Relaxed surfaces of SbRhLi2 (F-43m)

Miller indices refer to the conventional cell with roughly a = 6.1 Å. A slab's termination, or an adsorbate's site, needn't be the most stable one. Unless it was free, the lattice is the bulk crystal's, which may come from another functional.

A (111) slab (4 Li, 2 Rh and 2 Sb atoms), relaxed in RPBE with the first 4 atoms held:
8
Lattice="4.4726 0 0 -2.2363 3.8734 0 0 0 20.7307" pbc="T T F"
Sb 0 0 8.996
Li 0 2.582 9.909
Li 2.236 1.291 10.822
Rh 0 0 11.735
Li 0 2.582 7.275
Rh 2.236 1.291 8.385
Sb 0 2.582 12.547
Li 2.236 1.291 13.495

A (111) slab (4 Li, 2 Rh and 2 Sb atoms), relaxed in RPBE with the first 4 atoms held:
8
Lattice="4.4726 0 0 -2.2363 3.8734 0 0 0 20.7307" pbc="T T F"
Li 0 2.582 6.025
Rh 2.236 1.291 7.135
Sb 0 0 7.746
Li 0 2.582 8.659
Li 2.236 1.291 9.681
Rh 0 0 10.654
Sb 0 2.582 11.347
Li 2.236 1.291 12.334

A (111) slab with H added as an adsorbate (1 H, 12 Li, 6 Rh and 6 Sb atoms), relaxed in RPBE with the first 12 atoms held:
25
Lattice="0 7.7467 0 -6.7089 3.8734 0 0 0 20.7307" pbc="T T F"
Li -2.236 1.291 5.986
Li -4.473 5.164 5.986
Li 0 5.164 5.986
Sb -4.473 2.582 6.933
Sb 0 2.582 6.933
Sb -2.236 6.456 6.933
Rh 0 0 7.746
Rh -2.236 3.873 7.746
Rh -4.473 7.747 7.746
Li -2.236 1.291 8.659
Li -4.473 5.164 8.659
Li 0 5.164 8.659
Li -4.464 2.599 9.659
Li -0.041 2.606 9.67
Li -2.247 6.44 9.659
Sb -6.703 3.889 10.614
Sb -4.483 7.734 10.614
Sb -2.277 3.897 10.711
Rh -0.007 5.174 11.132
Rh -2.249 9.039 11.132
Rh -4.492 5.176 11.402
Li -4.523 2.681 12.392
Li -6.591 6.388 12.428
Li -2.347 6.45 12.392
H -4.863 5.39 13.02

A (111) slab with H added as an adsorbate (1 H, 12 Li, 6 Rh and 6 Sb atoms), relaxed in RPBE with the first 12 atoms held:
25
Lattice="0 7.7467 0 -6.7089 3.8734 0 0 0 20.7307" pbc="T T F"
Li -4.473 2.582 6.025
Li 0 2.582 6.025
Li -2.236 6.456 6.025
Rh -2.236 1.291 7.135
Rh -4.473 5.164 7.135
Rh 0 5.164 7.135
Sb 0 0 7.746
Sb -2.236 3.873 7.746
Sb -4.473 7.747 7.746
Li -4.473 2.582 8.659
Li 0 2.582 8.659
Li -2.236 6.456 8.659
Li -2.076 1.198 9.773
Li -4.633 5.072 9.773
Li 0 5.35 9.773
Rh -2.236 3.873 10.479
Rh -4.473 7.747 10.479
Sb -4.382 2.53 11.417
Sb 0 2.687 11.417
Sb -2.327 6.403 11.417
Rh 0 0 11.481
Li -2.198 1.269 12.539
Li -4.511 5.142 12.539
Li 0 5.209 12.539
H 0 0 13.066
